Relaxed crystal structures

LiFe5O4F8 (Cmmm), relaxed in r2SCAN+U:
{"group": "Cmmm", "cell": {"a": 6.352, "b": 6.769, "c": 9.055}, "sites": [["Li", "2a", 0, 0, 0], ["Fe", "2c", 0.5, 0, 0.5], ["Fe", "4k", 0, 0, 0.3231], ["Fe", "4l", 0, 0.5, 0.1793], ["O", "8o", 0.2967, 0, 0.3341], ["F", "4g", 0.3073, 0, 0], ["F", "4j", 0, 0.1948, 0.5], ["F", "8n", 0, 0.2017, 0.1649]]}

CuFe2O2F4 (P42/mnm), relaxed in r2SCAN+U:
{"group": "P4_2/mnm", "cell": {"a": 4.548, "c": 9.519}, "sites": [["Cu", "2a", 0, 0, 0], ["Fe", "4e", 0, 0, 0.3531], ["O", "4f", 0.2965, 0.2965, 0], ["F", "8j", 0.3024, 0.3024, 0.3185]]}

KAgFeF6 (I-4), relaxed in r2SCAN+U:
{"group": "I-4", "cell": {"a": 5.682, "c": 8.709}, "sites": [["Fe", "2a", 0, 0, 0], ["Ag", "2b", 0, 0, 0.5], ["K", "2c", 0, 0.5, 0.25], ["F", "4e", 0, 0, 0.2167], ["F", "8g", 0.2726, 0.2066, -0.0018]]}

RbAgFeF6 (I-4m2), relaxed in r2SCAN+U:
{"group": "I-4m2", "cell": {"a": 5.751, "c": 8.798}, "sites": [["Rb", "2a", 0, 0, 0], ["Ag", "2c", 0, 0.5, 0.25], ["Fe", "2d", 0, 0.5, 0.75], ["F", "4f", 0, 0.5, 0.5359], ["F", "8h", 0.26, 0.76, 0.25]]}

RbAgFeF6 (I-4m2), relaxed in HSE06:
{"group": "I-4m2", "cell": {"a": 5.746, "c": 9.029}, "sites": [["Rb", "2a", 0, 0, 0], ["Ag", "2c", 0, 0.5, 0.25], ["Fe", "2d", 0, 0.5, 0.75], ["F", "4f", 0, 0.5, 0.5422], ["F", "8h", 0.2582, 0.7582, 0.25]]}

RbAgFeF6 (Pnma), relaxed in r2SCAN+U:
{"group": "Pnma", "cell": {"a": 11.516, "b": 5.733, "c": 8.805}, "sites": [["Rb", "4c", 0.1263, 0.25, 0.7583], ["Ag", "4c", 0.87, 0.25, -0.0026], ["Fe", "4c", 0.3804, 0.25, 0.0022], ["F", "4a", 0, 0, 0], ["F", "4b", 0, 0, 0.5], ["F", "8d", 0.2602, 0.0096, 0.004], ["F", "4c", 0.3823, 0.25, 0.216], ["F", "4c", 0.3789, 0.25, 0.7883]]}

RbAgFeF6 (P-421m), relaxed in r2SCAN+U:
{"group": "P-42_1m", "cell": {"a": 5.725, "c": 8.957}, "sites": [["Ag", "2a", 0, 0, 0], ["Fe", "2b", 0, 0, 0.5], ["Rb", "2c", 0, 0.5, 0.2491], ["F", "4e", 0.2883, 0.7883, 0.0044], ["F", "4e", 0.2496, 0.7496, 0.5], ["F", "4d", 0, 0, 0.2912]]}

RbAgFeF6 (Imm2), relaxed in r2SCAN+U:
{"group": "Imm2", "cell": {"a": 17.282, "b": 5.73, "c": 8.811}, "sites": [["Ag", "2a", 0, 0, 0], ["Ag", "4c", 0.3269, 0, 0.503], ["Fe", "2a", 0, 0, 0.5005], ["Fe", "4c", 0.3398, 0, 0.0026], ["Rb", "2b", 0, 0.5, 0.2382], ["Rb", "4c", 0.1673, 0, 0.7588], ["F", "8e", 0.0864, 0.2491, 0.0012], ["F", "8e", 0.2598, 0.2406, 0.0045], ["F", "8e", 0.4199, 0.2501, 0.0004], ["F", "2a", 0, 0, 0.2872], ["F", "2a", 0, 0, 0.7137], ["F", "4c", 0.3403, 0, 0.2162], ["F", "4c", 0.3373, 0, 0.789]]}

RbAgFeF6 (Imma), relaxed in r2SCAN+U:
{"group": "Imma", "cell": {"a": 16.279, "b": 8.133, "c": 8.806}, "sites": [["Ag", "8f", 0.1285, 0, 0], ["Fe", "8f", 0.3786, 0, 0], ["Rb", "4e", 0, 0.25, 0.2395], ["Rb", "4d", 0.25, 0.25, 0.75], ["F", "4a", 0, 0, 0], ["F", "4b", 0, 0, 0.5], ["F", "8f", 0.2593, 0, 0], ["F", "8i", 0.1291, 0.25, 0.0005], ["F", "8i", 0.3797, 0.25, 0.0022], ["F", "16j", 0.3779, -0.0024, 0.2133]]}

RbAgFeF6 (Imma), relaxed in r2SCAN:
{"group": "Imma", "cell": {"a": 16.254, "b": 8.139, "c": 8.807}, "sites": [["Ag", "8f", 0.1288, 0, 0], ["Fe", "8f", 0.3787, 0, 0], ["Rb", "4e", 0, 0.25, 0.2392], ["Rb", "4d", 0.25, 0.25, 0.75], ["F", "4a", 0, 0, 0], ["F", "4b", 0, 0, 0.5], ["F", "8f", 0.26, 0, 0], ["F", "8i", 0.1299, 0.25, 0.0009], ["F", "8i", 0.38, 0.25, 0.0021], ["F", "16j", 0.378, -0.0023, 0.2121]]}

RbAgFeF6 (Cccm), relaxed in r2SCAN+U:
{"group": "Cccm", "cell": {"a": 8.155, "b": 8.776, "c": 8.131}, "sites": [["Ag", "4a", 0, 0, 0.25], ["Fe", "4b", 0, 0.5, 0.25], ["Rb", "4e", 0.25, 0.25, 0], ["F", "4c", 0, 0, 0], ["F", "4d", 0, 0.5, 0], ["F", "8g", 0.2621, 0, 0.25], ["F", "8h", 0, 0.2855, 0.25]]}

RbAgFeF6 (Pnma), relaxed in r2SCAN+U:
{"group": "Pnma", "cell": {"a": 7.11, "b": 7.54, "c": 10.353}, "sites": [["Rb", "4c", 0.023, 0.25, 0.3795], ["Ag", "4c", 0.1811, 0.25, 0.7429], ["Fe", "4a", 0, 0, 0], ["F", "4c", 0.0748, 0.25, 0.9986], ["F", "4c", 0.4257, 0.25, 0.8476], ["F", "8d", 0.1101, 0.5236, 0.8299], ["F", "8d", 0.2396, 0.5549, 0.0746]]}
